Relaxed structures from a DFT study of Hf(MeCp)2Me(OMe) adsorbed on bare Mo(110)

They can include metastable forms and reference structures, such as a clean host or a free molecule. Learned potentials proposed many of the starting structures, and made any amorphous part.

A slab (C14H20HfMo88O), relaxed in r2SCAN+rVV10 with the first 44 atoms held:
124
Lattice="12.9631 0 0 -6.1003 11.8623 0 0 0 31" pbc="T T F"
Mo 6.482 0 5
Mo 9.15 0.539 5
Mo 11.819 1.078 5
Mo 1.525 1.618 5
Mo 4.194 2.157 5
Mo 6.863 2.696 5
Mo 9.532 3.235 5
Mo -0.762 3.774 5
Mo 1.906 4.314 5
Mo 4.575 4.853 5
Mo 7.244 5.392 5
Mo -3.05 5.931 5
Mo -0.381 6.47 5
Mo 2.288 7.01 5
Mo 4.957 7.549 5
Mo 7.625 8.088 5
Mo -2.669 8.627 5
Mo 0 9.166 5
Mo 2.669 9.706 5
Mo 5.338 10.245 5
Mo -4.957 10.784 5
Mo -2.288 11.323 5
Mo 0 0 7.223
Mo 2.669 0.539 7.223
Mo 5.338 1.078 7.223
Mo 8.007 1.618 7.223
Mo 10.676 2.157 7.223
Mo 0.381 2.696 7.223
Mo 3.05 3.235 7.223
Mo 5.719 3.774 7.223
Mo 8.388 4.314 7.223
Mo -1.906 4.853 7.223
Mo 0.763 5.392 7.223
Mo 3.431 5.931 7.223
Mo 6.1 6.47 7.223
Mo 8.769 7.01 7.223
Mo -1.525 7.549 7.223
Mo 1.144 8.088 7.223
Mo 3.813 8.627 7.223
Mo 6.482 9.166 7.223
Mo -3.813 9.706 7.223
Mo -1.144 10.245 7.223
Mo 1.525 10.784 7.223
Mo 4.194 11.323 7.223
Mo -0.395 6.478 9.433
Mo -2.665 8.632 9.449
Mo -4.955 10.786 9.446
Mo 9.147 0.538 9.464
Mo 11.817 1.081 9.451
Mo 1.527 1.616 9.457
Mo 4.2 2.147 9.45
Mo 6.865 2.701 9.462
Mo 9.525 3.238 9.459
Mo -0.764 3.785 9.464
Mo 1.915 4.32 9.452
Mo 4.585 4.856 9.489
Mo 7.236 5.391 9.469
Mo -3.051 5.934 9.465
Mo 2.285 7.007 9.46
Mo 4.946 7.535 9.469
Mo 7.618 8.076 9.464
Mo 0.003 9.169 9.46
Mo 2.672 9.706 9.457
Mo 5.338 10.238 9.469
Mo -2.291 11.323 9.458
Mo 0.382 11.857 9.463
Mo 6.49 9.212 11.548
Mo -0.001 0.01 11.617
Mo 2.65 0.546 11.607
Mo 5.322 1.065 11.576
Mo 8.005 1.596 11.576
Mo 10.671 2.149 11.609
Mo 0.32 2.635 11.584
Mo 2.99 3.235 11.606
Mo 5.727 3.792 11.637
Mo 8.403 4.309 11.608
Mo -1.878 4.84 11.591
Mo 0.798 5.38 11.619
Mo 8.809 7.03 11.56
Mo -1.509 7.544 11.59
Mo 1.134 8.089 11.554
Mo -3.799 9.732 11.589
Mo -1.148 10.24 11.595
Mo 1.521 10.792 11.602
Mo 4.192 11.343 11.581
Mo 3.475 5.929 11.697
Mo 6.105 6.481 11.742
Mo 3.795 8.619 11.679
C 2.385 4.84 13.381
H 2.47 3.706 13.52
H 1.245 5.006 13.524
H 3.379 9.258 13.693
H 5.6 2.92 13.79
H 8.151 4.891 13.783
O 6.474 6.907 13.843
H 8.547 6.859 13.992
H 7.793 8.44 14.275
H 2.61 5.115 14.436
H 1.683 7.319 14.444
C 7.671 7.367 14.437
H 6.085 9.803 14.421
H 8.324 3.268 14.492
Hf 4.696 6.124 14.513
C 3.58 8.483 14.458
C 5.526 3.67 14.588
C 8.023 4.295 14.713
C 2.609 7.57 14.944
C 6.62 4.341 15.185
H 3.458 3.289 15.338
H 8.721 4.715 15.438
C 4.614 8.592 15.426
C 5.687 9.622 15.425
C 4.4 3.801 15.456
H 7.674 7.152 15.511
H 5.265 10.575 15.756
H 6.506 9.368 16.097
C 3.067 7.055 16.165
C 6.138 4.98 16.348
C 4.784 4.604 16.54
C 4.322 7.673 16.454
H 2.54 6.35 16.788
H 6.731 5.577 17.026
H 4.912 7.527 17.347
H 4.172 4.863 17.389

A slab (C14H20HfMo88O), relaxed in r2SCAN+rVV10 with the first 44 atoms held:
124
Lattice="12.9631 0 0 -6.1003 11.8623 0 0 0 31" pbc="T T F"
Mo 6.482 0 5
Mo 9.15 0.539 5
Mo 11.819 1.078 5
Mo 1.525 1.618 5
Mo 4.194 2.157 5
Mo 6.863 2.696 5
Mo 9.532 3.235 5
Mo -0.762 3.774 5
Mo 1.906 4.314 5
Mo 4.575 4.853 5
Mo 7.244 5.392 5
Mo -3.05 5.931 5
Mo -0.381 6.47 5
Mo 2.288 7.01 5
Mo 4.957 7.549 5
Mo 7.625 8.088 5
Mo -2.669 8.627 5
Mo 0 9.166 5
Mo 2.669 9.706 5
Mo 5.338 10.245 5
Mo -4.957 10.784 5
Mo -2.288 11.323 5
Mo 0 0 7.223
Mo 2.669 0.539 7.223
Mo 5.338 1.078 7.223
Mo 8.007 1.618 7.223
Mo 10.676 2.157 7.223
Mo 0.381 2.696 7.223
Mo 3.05 3.235 7.223
Mo 5.719 3.774 7.223
Mo 8.388 4.314 7.223
Mo -1.906 4.853 7.223
Mo 0.763 5.392 7.223
Mo 3.431 5.931 7.223
Mo 6.1 6.47 7.223
Mo 8.769 7.01 7.223
Mo -1.525 7.549 7.223
Mo 1.144 8.088 7.223
Mo 3.813 8.627 7.223
Mo 6.482 9.166 7.223
Mo -3.813 9.706 7.223
Mo -1.144 10.245 7.223
Mo 1.525 10.784 7.223
Mo 4.194 11.323 7.223
Mo 1.518 1.613 9.444
Mo 4.938 7.559 9.44
Mo -2.668 8.629 9.444
Mo -2.286 11.322 9.441
Mo 6.5 0.019 9.482
Mo 9.15 0.548 9.468
Mo 11.821 1.073 9.455
Mo 4.211 2.165 9.461
Mo 6.881 2.708 9.491
Mo 9.521 3.203 9.463
Mo -0.779 3.776 9.457
Mo 1.903 4.311 9.451
Mo 4.581 4.861 9.459
Mo 7.238 5.382 9.47
Mo 9.903 5.913 9.47
Mo -0.379 6.475 9.452
Mo 2.294 7.004 9.464
Mo 7.624 8.079 9.462
Mo 0.001 9.166 9.454
Mo 2.66 9.709 9.465
Mo 5.34 10.241 9.461
Mo -4.957 10.781 9.453
Mo 2.998 3.232 11.548
Mo 2.643 0.519 11.572
Mo 5.31 1.048 11.58
Mo 10.686 2.159 11.614
Mo 0.4 2.696 11.571
Mo -1.893 4.867 11.573
Mo 0.769 5.399 11.597
Mo 3.425 5.935 11.593
Mo 6.104 6.455 11.602
Mo 8.86 7.062 11.616
Mo -1.503 7.559 11.606
Mo 1.145 8.078 11.609
Mo 3.821 8.62 11.59
Mo 6.5 9.172 11.583
Mo -3.805 9.706 11.614
Mo -1.148 10.209 11.58
Mo 1.533 10.756 11.582
Mo 4.215 11.288 11.565
Mo -6.09 11.857 11.583
Mo 5.654 3.749 11.741
Mo 8.29 4.364 11.725
Mo 8.024 1.65 11.779
H 4.477 3.717 13.399
C 7.758 5.945 13.356
H 6.753 6.516 13.453
H 8.519 6.806 13.541
H 10.398 1.454 13.695
H 5.6 0.637 13.779
O 7.91 1.501 13.929
H -1.171 2.599 13.866
H 1.417 11.342 14.128
C 5.257 3.601 14.223
H 3.945 1.031 14.308
H -2.376 4.962 14.294
C 11.017 2.049 14.417
H 7.772 5.69 14.443
C 8.057 0.289 14.645
C 4.994 1.048 14.616
Hf 7.72 3.478 14.558
H 9.111 0.003 14.714
H 5.426 5.747 14.8
H 11.523 1.29 15.017
C 5.399 2.415 15.011
C 10.061 4.364 15.029
C 5.554 4.711 15.077
C 10.191 2.972 15.219
H 5.122 0.329 15.428
H 7.635 0.386 15.651
C 9.205 4.873 16.047
H 8.978 5.915 16.221
C 9.391 2.618 16.337
C 5.917 2.798 16.26
C 5.983 4.22 16.308
H 9.29 1.623 16.744
C 8.822 3.79 16.866
H 6.159 2.123 17.07
H 6.283 4.819 17.152
H 8.202 3.843 17.745

A slab (C14H20HfMo88O), relaxed in r2SCAN+rVV10 with the first 44 atoms held:
124
Lattice="12.9631 0 0 -6.1003 11.8623 0 0 0 31" pbc="T T F"
Mo 6.482 0 5
Mo 9.15 0.539 5
Mo 11.819 1.078 5
Mo 1.525 1.618 5
Mo 4.194 2.157 5
Mo 6.863 2.696 5
Mo 9.532 3.235 5
Mo -0.762 3.774 5
Mo 1.906 4.314 5
Mo 4.575 4.853 5
Mo 7.244 5.392 5
Mo -3.05 5.931 5
Mo -0.381 6.47 5
Mo 2.288 7.01 5
Mo 4.957 7.549 5
Mo 7.625 8.088 5
Mo -2.669 8.627 5
Mo 0 9.166 5
Mo 2.669 9.706 5
Mo 5.338 10.245 5
Mo -4.957 10.784 5
Mo -2.288 11.323 5
Mo 0 0 7.223
Mo 2.669 0.539 7.223
Mo 5.338 1.078 7.223
Mo 8.007 1.618 7.223
Mo 10.676 2.157 7.223
Mo 0.381 2.696 7.223
Mo 3.05 3.235 7.223
Mo 5.719 3.774 7.223
Mo 8.388 4.314 7.223
Mo -1.906 4.853 7.223
Mo 0.763 5.392 7.223
Mo 3.431 5.931 7.223
Mo 6.1 6.47 7.223
Mo 8.769 7.01 7.223
Mo -1.525 7.549 7.223
Mo 1.144 8.088 7.223
Mo 3.813 8.627 7.223
Mo 6.482 9.166 7.223
Mo -3.813 9.706 7.223
Mo -1.144 10.245 7.223
Mo 1.525 10.784 7.223
Mo 4.194 11.323 7.223
Mo 7.245 5.387 9.44
Mo 4.94 7.547 9.449
Mo -4.952 10.796 9.439
Mo 9.155 0.539 9.468
Mo 11.824 1.085 9.456
Mo 1.526 1.618 9.455
Mo 4.189 2.147 9.451
Mo 6.852 2.689 9.472
Mo 9.527 3.24 9.464
Mo -0.765 3.773 9.46
Mo 1.915 4.315 9.462
Mo 4.586 4.849 9.464
Mo -3.055 5.94 9.465
Mo -0.386 6.463 9.45
Mo 2.291 7.012 9.467
Mo 7.612 8.08 9.471
Mo -2.672 8.63 9.456
Mo 0 9.154 9.469
Mo 2.667 9.702 9.452
Mo 5.33 10.238 9.468
Mo -2.284 11.322 9.46
Mo 0.386 11.855 9.465
Mo -0.001 0.015 11.601
Mo 2.67 0.531 11.598
Mo 5.33 1.068 11.611
Mo 8.011 1.614 11.596
Mo 10.678 2.171 11.613
Mo 0.37 2.688 11.605
Mo 3.033 3.216 11.593
Mo 5.716 3.734 11.567
Mo 8.382 4.309 11.585
Mo -1.908 4.847 11.598
Mo 0.737 5.381 11.598
Mo 8.794 7.01 11.586
Mo -1.528 7.543 11.609
Mo 1.108 8.068 11.568
Mo 6.543 9.222 11.591
Mo -3.805 9.711 11.597
Mo -1.138 10.245 11.599
Mo 1.519 10.783 11.592
Mo 4.195 11.355 11.569
Mo 3.418 5.907 11.691
Mo 6.089 6.479 11.705
Mo 3.794 8.615 11.696
C 5.671 8.172 13.537
H 3.708 9.353 13.667
C 4.716 6.065 13.754
C 6.008 6.764 13.83
C 3.612 7.052 13.752
H 6.421 8.934 13.831
C 4.242 8.4 13.923
H 4.593 5.095 14.221
H 2.649 6.814 14.203
H 8.046 6.89 14.494
H 3.488 11.464 14.644
H 7.321 5.29 14.678
H 1.47 9.457 14.676
C 7.123 6.361 14.755
H 8.584 0.533 15.73
C 1.841 9.396 15.694
C 3.232 11.598 15.701
H 6.889 6.601 15.8
H 7.363 9.979 16.107
H 10.222 0.091 16.223
Hf 4.031 8.253 16.187
C 2.695 10.347 16.316
H 0.938 7.501 16.438
H 4.904 5.623 16.646
C 1.548 8.372 16.624
H 3.141 5.583 16.702
O 5.749 8.858 16.701
C 4.019 6.174 16.985
C 6.891 9.602 17.02
H 7.61 8.973 17.552
C 2.931 9.889 17.637
H 6.631 10.454 17.655
C 2.229 8.669 17.825
H 4.055 6.178 18.081
H 3.556 10.384 18.366
H 2.225 8.069 18.722

A slab (C14H20HfMo88O), relaxed in r2SCAN+rVV10 with the first 44 atoms held:
124
Lattice="12.9631 0 0 -6.1003 11.8623 0 0 0 31" pbc="T T F"
Mo 6.482 0 5
Mo 9.15 0.539 5
Mo 11.819 1.078 5
Mo 1.525 1.618 5
Mo 4.194 2.157 5
Mo 6.863 2.696 5
Mo 9.532 3.235 5
Mo -0.762 3.774 5
Mo 1.906 4.314 5
Mo 4.575 4.853 5
Mo 7.244 5.392 5
Mo -3.05 5.931 5
Mo -0.381 6.47 5
Mo 2.288 7.01 5
Mo 4.957 7.549 5
Mo 7.625 8.088 5
Mo -2.669 8.627 5
Mo 0 9.166 5
Mo 2.669 9.706 5
Mo 5.338 10.245 5
Mo -4.957 10.784 5
Mo -2.288 11.323 5
Mo 0 0 7.223
Mo 2.669 0.539 7.223
Mo 5.338 1.078 7.223
Mo 8.007 1.618 7.223
Mo 10.676 2.157 7.223
Mo 0.381 2.696 7.223
Mo 3.05 3.235 7.223
Mo 5.719 3.774 7.223
Mo 8.388 4.314 7.223
Mo -1.906 4.853 7.223
Mo 0.763 5.392 7.223
Mo 3.431 5.931 7.223
Mo 6.1 6.47 7.223
Mo 8.769 7.01 7.223
Mo -1.525 7.549 7.223
Mo 1.144 8.088 7.223
Mo 3.813 8.627 7.223
Mo 6.482 9.166 7.223
Mo -3.813 9.706 7.223
Mo -1.144 10.245 7.223
Mo 1.525 10.784 7.223
Mo 4.194 11.323 7.223
Mo 2.301 7.007 9.446
Mo -2.306 11.333 9.435
Mo 9.147 0.54 9.456
Mo 11.82 1.07 9.465
Mo 1.523 1.615 9.468
Mo 4.202 2.165 9.463
Mo 6.864 2.697 9.456
Mo 9.527 3.229 9.452
Mo -0.77 3.764 9.458
Mo 1.9 4.313 9.467
Mo 4.574 4.855 9.465
Mo 7.244 5.389 9.453
Mo -3.037 5.938 9.467
Mo -0.375 6.474 9.453
Mo 4.952 7.551 9.462
Mo 7.626 8.084 9.466
Mo -2.663 8.636 9.485
Mo 0.005 9.144 9.452
Mo 2.669 9.706 9.461
Mo 5.334 10.242 9.462
Mo -4.962 10.771 9.464
Mo 0.378 11.854 9.466
Mo 2.655 0.561 11.552
Mo 5.345 1.119 11.603
Mo 8.005 1.61 11.596
Mo 10.675 2.147 11.609
Mo 0.368 2.687 11.601
Mo 3.053 3.247 11.605
Mo 5.723 3.786 11.605
Mo 8.383 4.304 11.605
Mo -1.914 4.827 11.579
Mo 0.76 5.354 11.57
Mo 3.417 5.943 11.589
Mo 6.089 6.465 11.607
Mo 8.732 6.969 11.577
Mo 1.119 8.104 11.623
Mo 3.807 8.623 11.597
Mo 6.491 9.16 11.601
Mo -3.821 9.672 11.639
Mo -1.17 10.31 11.649
Mo 1.537 10.793 11.621
Mo 4.189 11.315 11.597
Mo 6.859 11.847 11.607
Mo -1.508 7.505 11.762
C 0.228 9.658 13.509
C -0.004 8.155 13.608
C -2.091 9.325 13.641
H -2.021 7.032 13.757
C -1.052 10.347 13.788
C -1.476 7.993 13.959
H -3.097 9.542 14.025
H 1.125 10.086 13.974
H 0.732 7.529 14.139
H 5.675 0.45 14.398
H 3.937 0.148 14.561
H -0.527 5.072 14.559
C -1.174 11.556 14.666
H 9.739 5.386 14.79
C -0.563 5.414 15.589
H -1.028 11.299 15.723
C 9.818 5.346 15.88
H 1.588 5.707 16.093
Hf -0.741 7.882 16.113
H 2.059 8.591 16.07
H 9.496 4.345 16.18
C -1.749 5.606 16.344
H 9.108 6.06 16.301
H 1.059 10.023 16.31
C 0.551 5.738 16.397
C 1.159 8.962 16.571
O -1.985 9.056 16.933
H -3.749 10.098 16.868
C -1.353 6.059 17.629
H 1.362 8.93 17.649
C -3.048 9.675 17.594
C 0.065 6.143 17.66
H -3.587 8.956 18.219
H -2.677 10.482 18.231
H -2.023 6.307 18.44
H 0.664 6.472 18.495

A slab (C14H20HfMo88O), relaxed in r2SCAN+rVV10 with the first 44 atoms held:
124
Lattice="12.9631 0 0 -6.1003 11.8623 0 0 0 31" pbc="T T F"
Mo 6.482 0 5
Mo 9.15 0.539 5
Mo 11.819 1.078 5
Mo 1.525 1.618 5
Mo 4.194 2.157 5
Mo 6.863 2.696 5
Mo 9.532 3.235 5
Mo -0.762 3.774 5
Mo 1.906 4.314 5
Mo 4.575 4.853 5
Mo 7.244 5.392 5
Mo -3.05 5.931 5
Mo -0.381 6.47 5
Mo 2.288 7.01 5
Mo 4.957 7.549 5
Mo 7.625 8.088 5
Mo -2.669 8.627 5
Mo 0 9.166 5
Mo 2.669 9.706 5
Mo 5.338 10.245 5
Mo -4.957 10.784 5
Mo -2.288 11.323 5
Mo 0 0 7.223
Mo 2.669 0.539 7.223
Mo 5.338 1.078 7.223
Mo 8.007 1.618 7.223
Mo 10.676 2.157 7.223
Mo 0.381 2.696 7.223
Mo 3.05 3.235 7.223
Mo 5.719 3.774 7.223
Mo 8.388 4.314 7.223
Mo -1.906 4.853 7.223
Mo 0.763 5.392 7.223
Mo 3.431 5.931 7.223
Mo 6.1 6.47 7.223
Mo 8.769 7.01 7.223
Mo -1.525 7.549 7.223
Mo 1.144 8.088 7.223
Mo 3.813 8.627 7.223
Mo 6.482 9.166 7.223
Mo -3.813 9.706 7.223
Mo -1.144 10.245 7.223
Mo 1.525 10.784 7.223
Mo 4.194 11.323 7.223
Mo 11.847 1.076 9.443
Mo 1.526 1.617 9.447
Mo 9.538 3.221 9.447
Mo 1.912 4.311 9.45
Mo -0.381 6.476 9.45
Mo 2.29 7.005 9.447
Mo -2.289 11.324 9.444
Mo 6.473 0.001 9.453
Mo 9.15 0.541 9.464
Mo 4.21 2.168 9.465
Mo 6.881 2.712 9.495
Mo -0.769 3.777 9.454
Mo 4.609 4.871 9.484
Mo 7.245 5.393 9.48
Mo 9.891 5.918 9.476
Mo 4.949 7.55 9.454
Mo 7.605 8.065 9.485
Mo -2.683 8.621 9.461
Mo -0.002 9.163 9.452
Mo 2.663 9.703 9.456
Mo 5.342 10.251 9.456
Mo -4.946 10.784 9.453
Mo 0 0.023 11.59
Mo 2.664 0.545 11.597
Mo 5.329 1.046 11.578
Mo 7.999 1.547 11.612
Mo 10.683 2.184 11.601
Mo 0.363 2.703 11.602
Mo 3.02 3.214 11.552
Mo -1.86 4.893 11.558
Mo 0.755 5.396 11.571
Mo 3.397 5.924 11.584
Mo -1.489 7.569 11.572
Mo 1.132 8.097 11.601
Mo 3.771 8.642 11.557
Mo 6.496 9.233 11.557
Mo -3.803 9.735 11.578
Mo -1.144 10.244 11.604
Mo 1.511 10.78 11.598
Mo 4.19 11.308 11.567
Mo 5.741 3.825 11.744
Mo 8.395 4.278 11.747
Mo 8.766 6.962 11.715
Mo 6.06 6.549 11.757
C 9.179 2.505 13.303
H 4.91 3.034 13.509
H -3.237 7.57 13.476
H 10.212 2.349 13.709
H 8.839 3.497 13.727
H 8.557 1.747 13.821
H 3.576 6.047 13.818
O 5.88 7.005 13.831
H 4.095 8.009 14.143
H 10.348 5.034 14.208
C 9.184 6.95 14.244
C 5.411 3.674 14.291
H 5.557 8.988 14.341
H 7.718 9.356 14.348
H 2.699 4.61 14.38
Hf 7.153 5.48 14.354
C 5.131 7.995 14.511
C 3.457 5.343 14.667
C 9.64 5.675 14.716
H 7.104 2.341 14.87
C 4.732 4.682 15.032
C 6.484 3.187 15.107
C 8.43 7.557 15.29
C 8.024 8.987 15.333
H 3.063 5.948 15.485
H 5.122 7.783 15.586
H -4.074 9.589 15.629
C 9.079 5.458 15.979
H 7.226 9.174 16.052
C 5.468 4.906 16.212
C 6.516 3.947 16.28
C 8.309 6.61 16.323
H 9.237 4.585 16.592
H 5.21 5.62 16.982
H 7.197 3.819 17.105
H 7.783 6.765 17.255

A slab (C14H20HfMo88O), relaxed in r2SCAN+rVV10 with the first 44 atoms held:
124
Lattice="12.9631 0 0 -6.1003 11.8623 0 0 0 31" pbc="T T F"
Mo 6.482 0 5
Mo 9.15 0.539 5
Mo 11.819 1.078 5
Mo 1.525 1.618 5
Mo 4.194 2.157 5
Mo 6.863 2.696 5
Mo 9.532 3.235 5
Mo -0.762 3.774 5
Mo 1.906 4.314 5
Mo 4.575 4.853 5
Mo 7.244 5.392 5
Mo -3.05 5.931 5
Mo -0.381 6.47 5
Mo 2.288 7.01 5
Mo 4.957 7.549 5
Mo 7.625 8.088 5
Mo -2.669 8.627 5
Mo 0 9.166 5
Mo 2.669 9.706 5
Mo 5.338 10.245 5
Mo -4.957 10.784 5
Mo -2.288 11.323 5
Mo 0 0 7.223
Mo 2.669 0.539 7.223
Mo 5.338 1.078 7.223
Mo 8.007 1.618 7.223
Mo 10.676 2.157 7.223
Mo 0.381 2.696 7.223
Mo 3.05 3.235 7.223
Mo 5.719 3.774 7.223
Mo 8.388 4.314 7.223
Mo -1.906 4.853 7.223
Mo 0.763 5.392 7.223
Mo 3.431 5.931 7.223
Mo 6.1 6.47 7.223
Mo 8.769 7.01 7.223
Mo -1.525 7.549 7.223
Mo 1.144 8.088 7.223
Mo 3.813 8.627 7.223
Mo 6.482 9.166 7.223
Mo -3.813 9.706 7.223
Mo -1.144 10.245 7.223
Mo 1.525 10.784 7.223
Mo 4.194 11.323 7.223
Mo 9.149 0.546 9.434
Mo 9.526 3.234 9.449
Mo 4.572 4.85 9.441
Mo -0.372 6.488 9.443
Mo 4.95 7.542 9.449
Mo 7.641 8.065 9.42
Mo 5.346 10.231 9.445
Mo 11.819 1.081 9.482
Mo 1.509 1.597 9.481
Mo 4.176 2.151 9.482
Mo 6.865 2.694 9.458
Mo -0.752 3.788 9.466
Mo 1.899 4.304 9.469
Mo 7.236 5.384 9.465
Mo -3.044 5.931 9.465
Mo 2.297 7.025 9.464
Mo -2.661 8.63 9.465
Mo -0.003 9.17 9.457
Mo 2.68 9.711 9.472
Mo -4.943 10.782 9.453
Mo -2.292 11.325 9.455
Mo 0.382 11.858 9.465
Mo 5.349 1.077 11.566
Mo 8.013 1.631 11.578
Mo 10.654 2.149 11.594
Mo 3.085 3.245 11.569
Mo 5.723 3.778 11.613
Mo 8.374 4.295 11.592
Mo -1.941 4.899 11.552
Mo 0.811 5.398 11.636
Mo 3.466 5.953 11.591
Mo 6.088 6.434 11.587
Mo 8.752 7.014 11.569
Mo -1.505 7.555 11.589
Mo 1.15 8.094 11.6
Mo 6.459 9.13 11.567
Mo -3.783 9.7 11.56
Mo -1.152 10.245 11.599
Mo 1.496 10.775 11.569
Mo 2.627 0.534 11.749
Mo 3.861 8.649 11.735
Mo 4.176 11.334 11.669
Mo -6.061 11.795 11.682
Mo 0.308 2.781 11.757
H -0.987 2.392 13.008
H 3.685 0.355 13.631
H 1.093 5.26 13.605
C 5.358 9.175 13.643
C 6.511 10.116 13.634
C 0.686 4.186 13.657
C 4.167 10.033 13.775
C 6.047 11.494 13.833
C 4.585 11.41 13.946
H 7.44 9.78 14.076
H -0.238 4.308 14.222
H 5.436 8.261 14.224
H 3.248 9.68 14.234
Hf 0.507 1.429 14.327
C 2.928 0.64 14.395
H 9.97 1.546 14.414
H 1.457 3.825 14.353
H 8.765 0.272 14.579
C 9.823 0.509 14.717
H 3.396 2.791 14.747
H -3.997 10.521 14.962
C 2.887 1.892 15.074
H 10.726 3.658 15.129
C -3.896 11.572 15.181
O -0.742 2.29 15.509
H 10.062 0.441 15.786
C -1.66 3.234 15.963
C 1.686 0.392 16.3
C 2.125 1.745 16.253
H -1.146 4.055 16.478
H 10.599 2.776 16.665
H 1.893 3.797 16.84
H -5.043 11.827 17.07
C 1.842 2.796 17.273
H 0.851 2.664 17.708
H 2.575 2.749 18.083

A slab (C14H20HfMo88O), relaxed in rev-vdW-DF2 with the first 44 atoms held:
124
Lattice="12.98 0 0 -6.1082 11.8777 0 0 0 31.0403" pbc="T T F"
Mo 6.49 0 5.006
Mo 9.162 0.54 5.006
Mo 11.834 1.079 5.006
Mo 1.527 1.62 5.006
Mo 4.199 2.16 5.006
Mo 6.872 2.7 5.006
Mo 9.544 3.239 5.006
Mo -0.763 3.779 5.006
Mo 1.909 4.32 5.006
Mo 4.581 4.859 5.006
Mo 7.253 5.399 5.006
Mo -3.054 5.939 5.006
Mo -0.382 6.478 5.006
Mo 2.291 7.019 5.006
Mo 4.963 7.559 5.006
Mo 7.635 8.098 5.006
Mo -2.673 8.638 5.006
Mo 0 9.178 5.006
Mo 2.673 9.719 5.006
Mo 5.345 10.258 5.006
Mo -4.963 10.798 5.006
Mo -2.291 11.338 5.006
Mo 0 0 7.232
Mo 2.672 0.54 7.232
Mo 5.345 1.079 7.232
Mo 8.017 1.62 7.232
Mo 10.69 2.16 7.232
Mo 0.381 2.7 7.232
Mo 3.054 3.239 7.232
Mo 5.726 3.779 7.232
Mo 8.399 4.32 7.232
Mo -1.909 4.859 7.232
Mo 0.764 5.399 7.232
Mo 3.435 5.939 7.232
Mo 6.108 6.478 7.232
Mo 8.78 7.019 7.232
Mo -1.527 7.559 7.232
Mo 1.145 8.098 7.232
Mo 3.818 8.638 7.232
Mo 6.49 9.178 7.232
Mo -3.818 9.719 7.232
Mo -1.146 10.258 7.232
Mo 1.527 10.798 7.232
Mo 4.199 11.338 7.232
Mo 6.509 0.021 9.492
Mo 9.157 0.547 9.478
Mo 11.836 1.075 9.466
Mo 1.522 1.615 9.455
Mo 4.217 2.169 9.472
Mo 6.891 2.715 9.506
Mo 9.533 3.206 9.477
Mo -0.779 3.783 9.466
Mo 1.903 4.318 9.462
Mo 4.59 4.867 9.472
Mo 7.249 5.387 9.479
Mo 9.915 5.92 9.48
Mo -0.381 6.485 9.464
Mo 2.297 7.012 9.474
Mo 4.947 7.566 9.451
Mo 7.632 8.088 9.472
Mo -2.671 8.64 9.455
Mo 0.002 9.179 9.463
Mo 2.667 9.719 9.474
Mo 5.347 10.254 9.472
Mo -4.962 10.796 9.466
Mo -2.287 11.337 9.451
Mo 2.65 0.525 11.588
Mo 5.325 1.051 11.585
Mo 10.695 2.16 11.609
Mo 0.397 2.7 11.586
Mo 3.003 3.235 11.561
Mo -1.898 4.87 11.588
Mo 0.772 5.404 11.61
Mo 3.428 5.942 11.607
Mo 6.114 6.46 11.611
Mo 8.876 7.077 11.623
Mo -1.5 7.571 11.619
Mo 1.147 8.089 11.623
Mo 3.825 8.63 11.602
Mo 6.505 9.185 11.595
Mo -3.811 9.725 11.626
Mo -1.148 10.226 11.596
Mo 1.536 10.771 11.591
Mo 4.218 11.303 11.581
Mo -6.101 11.876 11.598
Mo 8.306 4.371 11.741
Mo 8.039 1.652 11.804
Mo 5.668 3.749 11.761
H 4.487 3.699 13.438
C 7.774 5.964 13.358
H 6.761 6.542 13.462
H 8.545 6.834 13.545
H 10.508 1.489 13.719
H 5.585 0.641 13.84
O 7.953 1.519 13.96
H -1.013 2.5 14.096
H 1.44 11.369 14.18
C 5.284 3.61 14.257
H -2.287 4.935 14.264
H 3.953 1.03 14.452
C 11.083 2.013 14.54
H 7.794 5.711 14.456
Hf 7.76 3.509 14.581
H 9.174 0.007 14.72
C 8.112 0.303 14.683
C 5.023 1.056 14.713
H 5.435 5.779 14.795
C 10.133 4.374 15.015
C 5.438 2.435 15.071
C 5.58 4.742 15.09
H 11.438 1.188 15.176
C 10.242 2.985 15.274
H 5.194 0.345 15.535
H 7.72 0.412 15.709
C 9.281 4.948 16.009
H 9.081 6.009 16.14
C 5.966 2.848 16.313
C 6.023 4.276 16.332
C 9.42 2.696 16.401
H 9.3 1.717 16.859
C 8.87 3.907 16.876
H 6.215 2.186 17.141
H 6.319 4.899 17.171
H 8.252 4.014 17.761
